Relaxed point defects in InSiO3 (P-31m)

Each is one defect in a periodic cell, named by the atoms that it adds and removes. Nearby atoms may have rearranged, and its site needn't be the most stable one. Unless it was free, the lattice is the bulk crystal's, which may come from another functional.

Si in place of one O atom (In16O47Si17, charge -1, atomic moments summing to 0.5 μB), loosely relaxed in r2SCAN:
80
Lattice="-4.7497 -8.2267 0 -9.4993 0 0 0 0 -13.6536" pbc="T T T"
O -10.276 -6.596 -12.768
O -7.969 -5.626 -12.786
O -10.04 -4.092 -12.756
O -5.295 -4.139 -12.758
O -3.216 -2.609 -12.792
O -5.521 -1.635 -12.774
O -2.98 -0.004 -12.754
O -5.678 -6.64 -12.723
O -12.707 -5.6 -12.748
O -7.958 -2.629 -12.75
O -0.927 -1.592 -12.725
In -11.806 -4.088 -11.628
In -7.06 -4.139 -11.627
Si -7.465 -0.007 -11.604
In -4.853 -0.004 -11.565
In -0.394 -0.004 -11.463
In -9.426 -8.222 -8.891
In -7.14 -4.136 -8.882
In -2.386 -4.088 -8.882
In -0.174 -0.001 -8.838
O -11.27 -8.225 -7.779
O -3.892 -6.695 -7.791
O -11.007 -5.656 -7.798
O -6.265 -5.686 -7.767
O -8.949 -4.102 -7.808
O -4.197 -4.12 -7.81
O -6.258 -2.568 -7.8
O -1.515 -2.537 -7.765
O -8.641 -1.53 -7.789
O -6.644 -8.224 -7.672
O -8.637 -6.658 -7.731
O -3.887 -1.564 -7.732
Si -11.898 -6.862 -6.84
Si -9.532 -5.47 -6.806
Si -4.779 -5.499 -6.821
Si -4.782 -2.754 -6.808
Si -9.529 -2.724 -6.818
Si -7.148 -1.363 -6.84
Si -7.179 -6.853 -6.739
Si -2.429 -1.37 -6.739
O -12.458 -8.226 -5.835
O -5.684 -6.656 -5.796
O -10.45 -6.632 -5.817
O -8.063 -5.65 -5.793
O -3.309 -5.682 -5.848
O -10.095 -4.101 -5.845
O -5.345 -4.123 -5.848
O -3.313 -2.573 -5.794
O -8.058 -2.543 -5.847
O -5.7 -1.592 -5.818
O -0.934 -1.567 -5.794
O -7.756 -8.225 -5.725
In -4.757 -8.224 -4.77
In -11.89 -4.146 -4.779
In -7.138 -4.079 -4.779
In -4.856 0.001 -4.765
In -11.823 -4.088 -2.102
In -7.073 -4.144 -2.101
In -9.473 -0.001 -2.067
In -4.733 -0.003 -2.072
O -8.547 -6.63 -1.094
O -10.929 -5.67 -1.075
O -6.156 -5.714 -1.08
O -4.152 -4.156 -1.079
O -8.9 -4.077 -1.078
O -6.178 -2.56 -1.079
O -10.903 -2.518 -1.084
O -3.794 -1.603 -1.098
O -13.3 -6.725 -0.953
O -8.548 -1.505 -0.956
O -6.515 0 -0.955
O -1.784 -0.002 -1.035
Si -7.111 -6.853 -0.073
Si -9.44 -5.443 -0.097
Si -4.69 -2.789 -0.1
Si -2.359 -1.379 -0.076
Si -11.788 -6.819 -0.024
Si -4.713 -5.515 -0.043
Si -9.461 -2.716 -0.046
Si -7.035 -1.41 -0.027

O in place of one In atom (In15O49Si16, charge +1), loosely relaxed in r2SCAN:
80
Lattice="-4.7497 -8.2267 0 -9.4993 0 0 0 0 -13.6536" pbc="T T T"
Si -11.845 -6.905 -13.589
Si -7.094 -1.339 -13.588
O -3.203 -0.01 -12.786
O -12.786 -5.704 -12.66
O -8.016 -5.651 -12.701
O -5.31 -4.231 -12.665
O -10.055 -4.013 -12.664
O -3.266 -2.596 -12.701
O -8.033 -2.543 -12.659
O -5.753 -7.003 -12.629
O -10.374 -6.559 -12.648
O -5.622 -1.684 -12.648
O -0.999 -1.239 -12.626
O -7.478 -0.009 -12.582
O -0.76 -0.008 -11.86
In -11.874 -4.147 -11.606
In -7.126 -4.103 -11.598
In -4.975 -0.008 -11.603
In -11.876 -4.145 -8.904
In -7.125 -4.101 -8.91
In -4.733 -0.011 -8.911
In -9.477 -0.012 -8.536
O -13.293 -6.595 -7.901
O -8.542 -1.654 -7.899
O -1.875 -0.01 -7.92
O -8.603 -6.677 -7.798
O -10.956 -5.676 -7.79
O -6.221 -5.668 -7.825
O -8.912 -4.136 -7.792
O -4.166 -4.109 -7.793
O -10.969 -2.576 -7.824
O -6.207 -2.571 -7.789
O -3.854 -1.569 -7.797
O -6.535 -0.011 -7.805
Si -11.833 -6.86 -6.824
Si -7.134 -6.84 -6.845
Si -9.491 -5.497 -6.817
Si -4.751 -5.461 -6.832
Si -9.5 -2.787 -6.83
Si -4.741 -2.749 -6.817
Si -7.083 -1.387 -6.822
Si -2.385 -1.406 -6.844
O -5.612 -6.724 -5.925
O -12.773 -5.694 -5.865
O -8.023 -2.553 -5.863
O -10.362 -1.524 -5.924
O -7.755 -0.01 -5.913
O -2.91 -0.009 -5.888
O -10.389 -6.686 -5.829
O -8.008 -5.683 -5.835
O -10.071 -4.122 -5.828
O -5.321 -4.127 -5.829
O -3.259 -2.563 -5.835
O -5.639 -1.562 -5.826
In -11.877 -4.136 -4.754
In -7.127 -4.113 -4.751
In -4.693 -0.009 -4.761
In -9.503 -0.01 -4.721
In -4.723 -0.012 -2.066
In -7.077 -4.191 -2.013
In -11.83 -4.053 -2.009
In -0.064 -0.009 -2.001
O -1.945 -0.009 -1.059
O -8.63 -6.589 -1.046
O -4.179 -4.163 -1.007
O -8.924 -4.081 -1.006
O -6.25 -2.609 -0.95
O -3.879 -1.658 -1.046
O -6.476 -0.009 -0.981
O -13.332 -6.741 -0.936
O -6.177 -5.777 -0.869
O -11 -5.634 -0.948
O -1.424 -2.468 -0.868
O -8.582 -1.502 -0.934
Si -7.254 -6.907 -0.021
Si -4.661 -5.522 -0.027
Si -9.516 -5.431 -0.005
Si -4.766 -2.814 -0.004
Si -9.407 -2.724 -0.027
Si -2.503 -1.339 -0.019

O in place of one In atom (In15O49Si16, charge +3), loosely relaxed in r2SCAN:
80
Lattice="-4.7497 -8.2267 0 -9.4993 0 0 0 0 -13.6536" pbc="T T T"
Si -11.905 -6.883 -13.622
Si -7.156 -1.366 -13.623
O -10.427 -6.654 -12.672
O -8.026 -5.696 -12.686
O -3.316 -5.662 -12.69
O -5.316 -4.16 -12.694
O -10.059 -4.091 -12.69
O -8.069 -2.58 -12.688
O -3.283 -2.555 -12.687
O -5.678 -1.593 -12.672
O -3.179 -0.014 -12.747
O -7.654 -0.01 -12.648
O -5.775 -7.076 -12.363
O -1.025 -1.169 -12.339
O -0.487 -0.01 -11.905
In -11.882 -4.136 -11.585
In -7.136 -4.108 -11.577
In -4.918 -0.012 -11.517
In -11.856 -4.143 -8.878
In -7.107 -4.098 -8.889
In -4.727 -0.01 -8.871
In -9.468 -0.012 -8.502
O -13.279 -6.591 -7.897
O -8.524 -1.656 -7.896
O -1.873 -0.007 -7.914
O -8.592 -6.672 -7.804
O -10.94 -5.677 -7.799
O -6.203 -5.676 -7.831
O -8.9 -4.137 -7.805
O -4.152 -4.105 -7.807
O -10.949 -2.562 -7.834
O -6.189 -2.566 -7.799
O -3.841 -1.571 -7.803
O -6.535 -0.009 -7.803
Si -11.828 -6.854 -6.828
Si -7.123 -6.838 -6.85
Si -9.475 -5.491 -6.827
Si -4.734 -5.459 -6.841
Si -9.481 -2.786 -6.839
Si -4.725 -2.752 -6.827
Si -7.075 -1.391 -6.825
Si -2.373 -1.402 -6.849
O -5.605 -6.712 -5.929
O -12.76 -5.688 -5.867
O -8.009 -2.555 -5.865
O -10.353 -1.53 -5.929
O -7.73 -0.009 -5.903
O -2.9 -0.008 -5.881
O -10.383 -6.674 -5.838
O -7.997 -5.683 -5.844
O -10.054 -4.118 -5.842
O -5.301 -4.127 -5.843
O -3.244 -2.562 -5.846
O -5.629 -1.569 -5.834
In -11.856 -4.13 -4.786
In -7.104 -4.115 -4.787
In -9.495 -0.007 -4.772
In -4.694 -0.006 -4.819
In -7.042 -4.209 -2.065
In -11.792 -4.042 -2.064
In -4.831 -0.011 -2.111
In -0.033 -0.012 -2.069
O -8.925 -4.172 -1.061
O -4.177 -4.077 -1.061
O -8.644 -6.668 -1.034
O -11.027 -5.656 -0.964
O -6.281 -2.593 -0.967
O -3.898 -1.583 -1.036
O -6.576 -0.009 -0.992
O -3.901 -6.711 -0.935
O -8.649 -1.539 -0.937
O -1.82 -0.014 -0.922
O -6.19 -5.765 -0.774
O -1.44 -2.485 -0.765
Si -4.641 -5.384 -0.1
Si -9.385 -2.865 -0.101
Si -7.273 -6.916 -0.024
Si -9.543 -5.512 -0.007
Si -4.8 -2.738 -0.008
Si -2.53 -1.336 -0.028

O in place of one In atom (In15O49Si16, charge -1), loosely relaxed in r2SCAN:
80
Lattice="-4.7497 -8.2267 0 -9.4993 0 0 0 0 -13.6536" pbc="T T T"
Si -11.806 -7.026 -13.589
Si -9.436 -2.831 -13.613
Si -7.063 -1.462 -13.614
Si -2.248 -1.504 -13.586
Si -7.102 -7.022 -13.521
Si -4.599 -5.578 -13.53
O -10.3 -6.781 -12.709
O -9.995 -4.263 -12.694
O -7.92 -2.717 -12.711
O -3.209 -2.693 -12.711
O -5.545 -1.7 -12.693
O -7.991 -5.811 -12.615
O -12.637 -5.748 -12.634
O -5.201 -4.206 -12.616
O -10.367 -1.792 -12.638
O -7.496 -0.137 -12.636
O -2.944 -0.148 -12.629
O -5.637 -6.683 -12.237
In -7.042 -4.232 -11.617
In -11.743 -4.147 -11.604
In -4.781 -0.122 -11.608
O -5.064 -7.689 -11.314
In -4.907 -7.969 -9.115
In -9.551 -8.137 -8.921
In -7.188 -4.023 -8.937
In -2.445 -4.036 -8.923
O -6.63 -8.132 -7.891
O -3.91 -6.561 -7.89
O -6.282 -5.596 -7.854
O -8.995 -4.005 -7.861
O -6.302 -2.45 -7.859
O -8.705 -1.397 -7.914
O -11.35 -8.12 -7.842
O -8.668 -6.565 -7.84
O -11.036 -5.576 -7.824
O -4.248 -4.013 -7.842
O -1.561 -2.465 -7.843
O -3.921 -1.468 -7.823
Si -11.937 -6.763 -6.868
Si -7.188 -6.764 -6.87
Si -9.563 -5.38 -6.855
Si -4.816 -5.394 -6.871
Si -9.576 -2.624 -6.9
Si -4.827 -2.645 -6.854
Si -7.208 -1.257 -6.899
Si -2.443 -1.281 -6.868
O -12.53 -8.126 -5.897
O -7.76 -8.13 -5.899
O -10.461 -6.576 -5.863
O -5.704 -6.596 -5.892
O -8.079 -5.565 -5.89
O -3.346 -5.58 -5.9
O -10.132 -4.007 -5.887
O -5.408 -4.024 -5.891
O -3.343 -2.467 -5.864
O -8.099 -2.447 -5.927
O -5.731 -1.465 -5.883
O -0.965 -1.448 -5.898
In -9.556 -8.153 -4.778
In -4.808 -8.146 -4.762
In -7.193 -4.015 -4.772
In -2.426 -4.036 -4.781
In -7.018 -4.282 -1.963
In -11.796 -4.22 -2.042
In -9.426 -0.119 -1.971
In -4.677 -0.11 -2.04
O -8.489 -6.777 -0.977
O -10.915 -5.81 -1.008
O -4.117 -4.256 -0.98
O -8.854 -4.246 -0.991
O -10.882 -2.656 -1.041
O -6.128 -2.676 -0.993
O -8.516 -1.682 -0.975
O -3.744 -1.67 -1.007
O -6.487 -0.122 -1.038
O -13.319 -6.811 -0.851
O -1.679 -0.086 -0.845
O -6.125 -5.826 -0.715
Si -9.438 -5.603 -0.02
Si -4.661 -2.848 -0.022

O in place of one In atom (In15O49Si16, charge -3), loosely relaxed in r2SCAN:
80
Lattice="-4.7497 -8.2267 0 -9.4993 0 0 0 0 -13.6536" pbc="T T T"
Si -11.848 -6.775 -13.608
Si -7.025 -6.737 -13.642
Si -4.719 -5.408 -13.608
Si -7.096 -1.213 -13.642
O -10.017 -4.008 -12.757
O -3.238 -2.438 -12.754
O -0.861 -1.46 -12.817
O -12.343 -8.119 -12.693
O -7.68 -8.112 -12.735
O -10.322 -6.548 -12.694
O -5.633 -6.51 -12.693
O -7.996 -5.549 -12.712
O -3.197 -5.508 -12.714
O -5.283 -3.973 -12.694
O -7.961 -2.466 -12.734
O -5.582 -1.457 -12.71
In -9.459 -8.127 -11.652
In -7.084 -4.014 -11.657
In -2.257 -3.88 -11.647
O -10.887 -2.423 -10.188
In -10.009 -0.896 -9.223
In -7.177 -4.152 -8.912
In -11.849 -4.087 -8.935
In -4.749 -0.07 -8.918
O -13.38 -6.734 -7.855
O -8.613 -6.731 -7.808
O -10.98 -5.696 -7.818
O -6.266 -5.712 -7.835
O -8.945 -4.164 -7.754
O -4.181 -4.136 -7.818
O -6.26 -2.603 -7.808
O -8.656 -1.644 -7.779
O -3.872 -1.607 -7.757
O -6.555 -0.063 -7.834
O -1.832 -0.098 -7.778
O -11.017 -2.644 -7.601
Si -11.939 -6.904 -6.917
Si -4.748 -5.571 -6.917
Si -7.127 -6.909 -6.845
Si -9.525 -5.549 -6.817
Si -4.78 -2.803 -6.818
Si -7.159 -1.407 -6.844
Si -9.519 -2.804 -6.714
Si -2.407 -1.426 -6.716
O -10.435 -6.73 -5.88
O -5.67 -6.712 -5.876
O -12.799 -5.73 -5.869
O -5.348 -4.181 -5.879
O -7.717 -0.047 -5.874
O -8.037 -5.738 -5.844
O -10.064 -4.193 -5.762
O -8.033 -2.598 -5.814
O -3.336 -2.592 -5.765
O -5.687 -1.609 -5.845
O -2.971 -0.036 -5.813
O -10.409 -1.59 -5.718
In -11.922 -4.209 -4.752
In -7.116 -4.184 -4.762
In -4.804 -0.034 -4.762
In -14.229 -8.201 -4.728
In -9.444 -8.102 -2.046
In -4.693 -8.101 -2.008
In -2.36 -4.06 -2.034
In -7.069 -3.99 -2.046
O -6.535 -8.096 -1.055
O -1.433 -2.451 -1.136
O -8.519 -1.466 -1.052
O -11.248 -8.109 -1.045
O -8.537 -6.537 -1.023
O -3.792 -6.539 -0.997
O -10.916 -5.597 -1.012
O -6.174 -5.554 -1.044
O -8.886 -3.996 -1.05
O -4.164 -4.011 -1.013
O -6.169 -2.421 -1.023
O -3.794 -1.452 -1.046
Si -9.451 -5.369 -0.056
Si -4.7 -2.628 -0.054
Si -9.471 -2.59 -0.04
Si -2.283 -1.255 -0.04

O in place of one In atom (In15O49Si16, charge -5), loosely relaxed in r2SCAN:
80
Lattice="-4.7497 -8.2267 0 -9.4993 0 0 0 0 -13.6536" pbc="T T T"
Si -11.868 -6.853 -13.617
Si -7.104 -1.291 -13.646
O -3.23 -2.599 -12.91
O -7.713 -8.224 -12.769
O -3.23 -5.58 -12.768
O -5.305 -4.062 -12.751
O -0.902 -1.556 -12.788
O -12.36 -8.201 -12.708
O -10.336 -6.652 -12.707
O -5.653 -6.607 -12.728
O -8.004 -5.631 -12.694
O -10.06 -4.076 -12.742
O -7.969 -2.554 -12.731
O -5.569 -1.531 -12.744
In -7.065 -4.095 -11.622
In -2.346 -3.965 -11.559
In -4.702 -0.012 -11.583
In -0.902 -0.67 -10.343
O -2.568 -2.152 -10.248
In -7.093 -4.071 -8.851
In -2.385 -3.979 -8.922
In -4.651 -0.043 -8.887
O -11.204 -8.212 -7.755
O -8.578 -6.667 -7.775
O -6.205 -5.623 -7.758
O -13.29 -6.602 -7.748
O -10.93 -5.603 -7.73
O -8.87 -4.107 -7.746
O -4.125 -4.054 -7.711
O -6.177 -2.546 -7.749
O -8.555 -1.584 -7.735
O -1.816 -0.006 -7.712
O -10.965 -2.589 -7.621
O -3.851 -1.513 -7.641
Si -11.871 -6.815 -6.86
Si -7.068 -6.875 -6.822
Si -9.474 -5.472 -6.791
Si -4.678 -5.498 -6.832
Si -9.438 -2.686 -6.781
Si -7.135 -1.34 -6.83
Si -4.719 -2.725 -6.725
Si -2.322 -1.322 -6.748
O -12.389 -8.198 -5.812
O -10.372 -6.64 -5.804
O -5.622 -6.628 -5.803
O -7.991 -5.684 -5.821
O -9.971 -4.1 -5.753
O -5.286 -4.109 -5.78
O -5.657 -1.567 -5.767
O -7.646 -8.194 -5.705
O -12.742 -5.663 -5.734
O -7.985 -2.525 -5.739
O -3.261 -2.508 -5.703
O -10.362 -1.547 -5.717
In -14.185 -8.173 -4.776
In -9.499 -8.207 -4.77
In -11.804 -4.1 -4.751
In -7.102 -4.126 -4.77
In -14.205 -8.202 -2.056
In -9.477 -8.142 -2.073
In -11.861 -4.125 -2.06
In -7.092 -4.076 -2.057
O -10.91 -2.506 -1.155
O -11.276 -8.188 -1.061
O -6.544 -8.192 -1.071
O -6.205 -5.655 -1.065
O -4.221 -4.107 -1.107
O -3.816 -1.531 -1.126
O -13.314 -6.64 -1.028
O -8.554 -6.611 -1.008
O -10.929 -5.67 -1.016
O -8.899 -4.081 -1.019
O -6.201 -2.493 -1.04
O -8.546 -1.543 -1.032
Si -4.716 -2.718 -0.118
Si -2.317 -1.361 -0.088
Si -7.055 -6.83 -0.005
Si -9.478 -5.452 -0.021
Si -4.738 -5.502 0.001
Si -9.482 -2.684 -0.029

O in place of one In atom (In15O49Si16, charge +2, atomic moments summing to 0.9 μB), loosely relaxed in r2SCAN:
80
Lattice="-4.7497 -8.2267 0 -9.4993 0 0 0 0 -13.6536" pbc="T T T"
Si -11.894 -6.908 -13.604
Si -7.145 -1.339 -13.604
O -3.212 -0.013 -12.761
O -10.414 -6.623 -12.664
O -8.032 -5.681 -12.689
O -3.313 -5.673 -12.686
O -5.307 -4.176 -12.693
O -10.055 -4.071 -12.691
O -8.061 -2.573 -12.683
O -3.282 -2.571 -12.693
O -5.662 -1.623 -12.666
O -7.612 -0.01 -12.629
O -5.815 -7.058 -12.365
O -1.066 -1.203 -12.369
O -0.567 -0.018 -11.877
In -11.876 -4.142 -11.599
In -7.126 -4.107 -11.598
In -4.95 -0.01 -11.553
In -11.859 -4.141 -8.89
In -7.108 -4.103 -8.892
In -4.731 -0.009 -8.88
In -9.463 -0.009 -8.513
O -13.278 -6.589 -7.895
O -8.527 -1.655 -7.896
O -1.867 -0.008 -7.919
O -8.59 -6.672 -7.81
O -10.943 -5.674 -7.801
O -6.202 -5.675 -7.835
O -8.899 -4.137 -7.803
O -4.15 -4.106 -7.803
O -10.951 -2.567 -7.836
O -6.194 -2.569 -7.8
O -3.841 -1.57 -7.809
O -6.539 -0.008 -7.812
Si -7.121 -6.838 -6.852
Si -2.372 -1.404 -6.852
Si -11.823 -6.855 -6.826
Si -9.478 -5.495 -6.828
Si -4.736 -5.458 -6.839
Si -9.485 -2.786 -6.839
Si -4.728 -2.748 -6.827
Si -7.074 -1.388 -6.826
O -5.602 -6.719 -5.931
O -12.761 -5.689 -5.867
O -8.011 -2.554 -5.865
O -10.351 -1.525 -5.932
O -7.737 -0.008 -5.909
O -2.899 -0.008 -5.894
O -10.376 -6.681 -5.84
O -7.998 -5.685 -5.843
O -10.056 -4.12 -5.84
O -5.305 -4.123 -5.839
O -3.247 -2.559 -5.844
O -5.627 -1.562 -5.839
In -11.859 -4.126 -4.777
In -7.11 -4.119 -4.779
In -9.494 -0.009 -4.755
In -4.686 -0.008 -4.792
In -4.805 -0.01 -2.105
In -7.04 -4.208 -2.046
In -11.789 -4.039 -2.049
In -0.041 -0.011 -2.042
O -8.931 -4.148 -1.062
O -4.183 -4.099 -1.067
O -8.635 -6.644 -1.043
O -11.018 -5.656 -0.964
O -6.269 -2.59 -0.966
O -3.885 -1.604 -1.044
O -6.555 -0.01 -0.998
O -3.887 -6.713 -0.937
O -8.637 -1.533 -0.936
O -1.839 -0.011 -0.925
O -6.184 -5.773 -0.781
O -1.434 -2.476 -0.784
Si -4.635 -5.408 -0.093
Si -9.385 -2.837 -0.09
Si -7.275 -6.917 -0.007
Si -9.54 -5.496 -0.014
Si -4.79 -2.751 -0.015
Si -2.525 -1.334 -0.009

O in place of one In atom (In15O49Si16, charge -2, atomic moments summing to 0.7 μB), loosely relaxed in r2SCAN:
80
Lattice="-4.7497 -8.2267 0 -9.4993 0 0 0 0 -13.6536" pbc="T T T"
Si -11.818 -6.772 -13.612
Si -6.994 -6.731 -13.644
Si -4.72 -5.386 -13.612
Si -7.096 -1.188 -13.644
O -12.333 -8.094 -12.696
O -7.668 -8.091 -12.735
O -10.294 -6.54 -12.698
O -5.607 -6.494 -12.696
O -7.952 -5.545 -12.739
O -3.195 -5.519 -12.653
O -9.898 -4.023 -12.725
O -5.28 -3.951 -12.698
O -7.937 -2.451 -12.734
O -3.3 -2.348 -12.722
O -0.891 -1.527 -12.717
O -5.59 -1.424 -12.74
In -2.243 -3.868 -11.949
In -9.448 -8.126 -11.651
In -7.078 -4.011 -11.65
O -11.281 -3.091 -10.166
In -10.154 -1.137 -9.347
In -7.161 -4.153 -8.912
In -4.766 -0.051 -8.911
In -11.916 -4.188 -8.618
O -13.328 -6.633 -7.865
O -10.922 -5.76 -7.854
O -4.275 -4.113 -7.854
O -8.6 -6.733 -7.798
O -6.267 -5.711 -7.824
O -8.935 -4.161 -7.758
O -6.279 -2.588 -7.799
O -8.68 -1.64 -7.79
O -3.885 -1.591 -7.759
O -6.562 -0.056 -7.822
O -1.829 -0.111 -7.791
O -1.49 -2.582 -7.663
Si -11.939 -6.907 -6.896
Si -7.112 -6.916 -6.859
Si -4.76 -5.567 -6.897
Si -7.182 -1.391 -6.858
Si -9.487 -5.551 -6.806
Si -4.812 -2.764 -6.807
Si -9.499 -2.786 -6.721
Si -2.412 -1.393 -6.722
O -10.434 -6.716 -5.876
O -5.65 -6.723 -5.882
O -12.773 -5.672 -5.875
O -5.347 -4.168 -5.877
O -7.746 -0.029 -5.881
O -8.026 -5.73 -5.834
O -10.092 -4.181 -5.81
O -8.039 -2.577 -5.806
O -3.324 -2.603 -5.812
O -5.697 -1.59 -5.834
O -2.961 -0.024 -5.805
O -0.927 -1.607 -5.717
In -7.112 -4.166 -4.761
In -4.8 -0.017 -4.757
In -4.748 -8.223 -4.721
In -2.408 -4.171 -4.726
In -9.438 -8.1 -2.06
In -7.059 -3.989 -2.057
In -2.339 -4.036 -2.052
In -4.659 -8.052 -2.011
O -11.25 -8.086 -1.065
O -6.141 -5.55 -1.063
O -8.873 -3.982 -1.066
O -1.432 -2.463 -1.057
O -3.776 -1.441 -1.065
O -6.481 -8.102 -1.019
O -8.51 -6.536 -1.049
O -3.76 -6.496 -0.978
O -10.908 -5.553 -0.975
O -4.118 -3.987 -0.976
O -6.17 -2.402 -1.048
O -8.541 -1.428 -1.018
Si -9.4 -5.375 -0.074
Si -4.718 -2.593 -0.073
Si -9.438 -2.58 -0.021
Si -2.28 -1.228 -0.021

O in place of one In atom (In15O49Si16, charge -4, atomic moments summing to 0.7 μB), loosely relaxed in r2SCAN:
80
Lattice="-4.7497 -8.2267 0 -9.4993 0 0 0 0 -13.6536" pbc="T T T"
Si -7.039 -6.775 -13.651
Si -7.103 -1.253 -13.651
Si -11.863 -6.815 -13.626
Si -4.726 -5.452 -13.626
O -10.041 -4.045 -12.77
O -3.238 -2.49 -12.777
O -0.864 -1.489 -12.826
O -12.354 -8.16 -12.71
O -7.697 -8.155 -12.747
O -10.335 -6.589 -12.708
O -5.645 -6.55 -12.711
O -8.007 -5.584 -12.713
O -3.209 -5.55 -12.748
O -5.293 -4.015 -12.71
O -7.969 -2.513 -12.745
O -5.586 -1.495 -12.716
In -9.471 -8.161 -11.646
In -7.084 -4.054 -11.648
In -2.272 -3.923 -11.608
O -1.464 -2.453 -10.147
In -0.448 -0.753 -9.497
In -7.164 -4.124 -8.892
In -2.361 -4.078 -8.925
In -4.742 -0.04 -8.894
O -8.599 -6.7 -7.805
O -3.837 -6.639 -7.807
O -10.955 -5.654 -7.771
O -6.246 -5.676 -7.813
O -4.175 -4.083 -7.769
O -6.256 -2.566 -7.806
O -8.668 -1.607 -7.774
O -1.813 -0.079 -7.77
O -6.547 -0.017 -7.815
O -8.923 -4.136 -7.741
O -3.875 -1.565 -7.736
O -1.54 -2.662 -7.551
Si -7.097 -6.902 -6.855
Si -11.922 -6.849 -6.883
Si -4.725 -5.52 -6.881
Si -7.184 -1.367 -6.858
Si -9.502 -5.516 -6.796
Si -4.78 -2.756 -6.793
Si -9.511 -2.754 -6.738
Si -2.384 -1.385 -6.735
O -5.653 -6.672 -5.859
O -7.707 -0.003 -5.86
O -10.412 -6.702 -5.85
O -8.017 -5.72 -5.842
O -3.28 -5.676 -5.801
O -5.352 -4.138 -5.848
O -8.028 -2.553 -5.799
O -5.699 -1.573 -5.841
O -2.951 0 -5.795
O -10.015 -4.158 -5.733
O -3.346 -2.524 -5.731
O -0.909 -1.57 -5.702
In -4.729 -8.185 -4.759
In -7.138 -4.147 -4.774
In -2.382 -4.124 -4.762
In -4.778 -0.024 -4.772
In -9.448 -8.137 -2.054
In -7.082 -4.021 -2.053
In -4.711 -8.155 -2.014
In -2.365 -4.089 -2.048
O -11.254 -8.15 -1.059
O -6.552 -8.135 -1.064
O -6.189 -5.59 -1.058
O -8.9 -4.038 -1.055
O -1.436 -2.481 -1.145
O -8.524 -1.512 -1.062
O -3.803 -1.496 -1.06
O -8.546 -6.573 -1.023
O -3.808 -6.588 -1.022
O -10.926 -5.639 -1.031
O -4.178 -4.052 -1.035
O -6.177 -2.457 -1.025
Si -9.467 -5.405 -0.058
Si -4.703 -2.671 -0.062
Si -9.484 -2.63 -0.042
Si -2.291 -1.299 -0.044

O in place of one Si atom (In16O49Si15, charge +2), loosely relaxed in r2SCAN:
80
Lattice="-4.7497 -8.2267 0 -9.4993 0 0 0 0 -13.6536" pbc="T T T"
Si -11.847 -6.865 -13.644
Si -7.169 -6.897 -13.554
Si -9.487 -5.484 -13.647
O -5.179 -5.21 -13.494
O -10.351 -6.725 -12.698
O -5.505 -4.151 -12.748
O -8.023 -2.564 -12.693
O -3.306 -2.61 -12.744
O -10.395 -1.575 -12.655
O -5.632 -1.618 -12.696
O -2.989 -0.057 -12.651
O -7.674 -0.045 -12.691
O -8.082 -5.702 -12.629
O -10.036 -4.116 -12.636
O -12.681 -5.815 -12.55
O -5.854 -6.695 -12.429
In -11.891 -4.146 -11.673
In -14.178 -8.219 -11.594
In -4.803 -0.052 -11.559
In -7.417 -4.127 -11.488
In -9.483 -0.009 -8.87
In -4.755 -0.007 -8.863
In -11.869 -4.108 -8.843
In -7.096 -4.114 -8.817
O -13.342 -6.673 -7.802
O -8.591 -6.67 -7.813
O -10.966 -5.674 -7.825
O -6.207 -5.691 -7.808
O -8.917 -4.114 -7.807
O -4.182 -4.117 -7.833
O -10.954 -2.549 -7.809
O -6.207 -2.54 -7.805
O -8.589 -1.561 -7.785
O -3.834 -1.565 -7.811
O -6.552 0 -7.791
O -1.782 -0.006 -7.8
Si -11.87 -6.854 -6.827
Si -7.121 -6.866 -6.831
Si -9.489 -5.485 -6.832
Si -4.737 -5.49 -6.829
Si -9.478 -2.751 -6.818
Si -4.735 -2.738 -6.825
Si -7.113 -1.372 -6.814
Si -2.372 -1.37 -6.826
O -10.398 -6.657 -5.861
O -12.763 -5.664 -5.859
O -8.017 -5.681 -5.854
O -10.068 -4.116 -5.853
O -5.311 -4.117 -5.864
O -3.256 -2.57 -5.86
O -12.436 -8.224 -5.822
O -5.642 -6.665 -5.838
O -8.01 -2.559 -5.835
O -10.393 -1.567 -5.839
O -5.633 -1.561 -5.841
O -2.938 -0.005 -5.847
In -14.244 -8.224 -4.8
In -9.494 -8.211 -4.797
In -11.859 -4.12 -4.762
In -7.104 -4.135 -4.799
In -9.505 -8.137 -2.112
In -7.156 -4.035 -2.098
In -4.722 -8.165 -1.996
In -11.899 -4.182 -2.049
O -4.266 -3.931 -1.172
O -13.171 -6.676 -1.062
O -8.543 -6.651 -0.982
O -8.904 -4.11 -0.956
O -10.973 -2.569 -0.977
O -6.242 -2.508 -1.023
O -8.598 -1.554 -0.991
O -3.815 -1.463 -1.014
O -6.489 -0.011 -0.968
O -6.493 -8.197 -0.907
O -10.931 -5.657 -0.944
O -6.325 -5.635 -0.879
Si -4.73 -2.63 -0.153
Si -9.498 -2.74 -0.009
Si -7.127 -1.379 -0.01
Si -2.339 -1.382 0.001
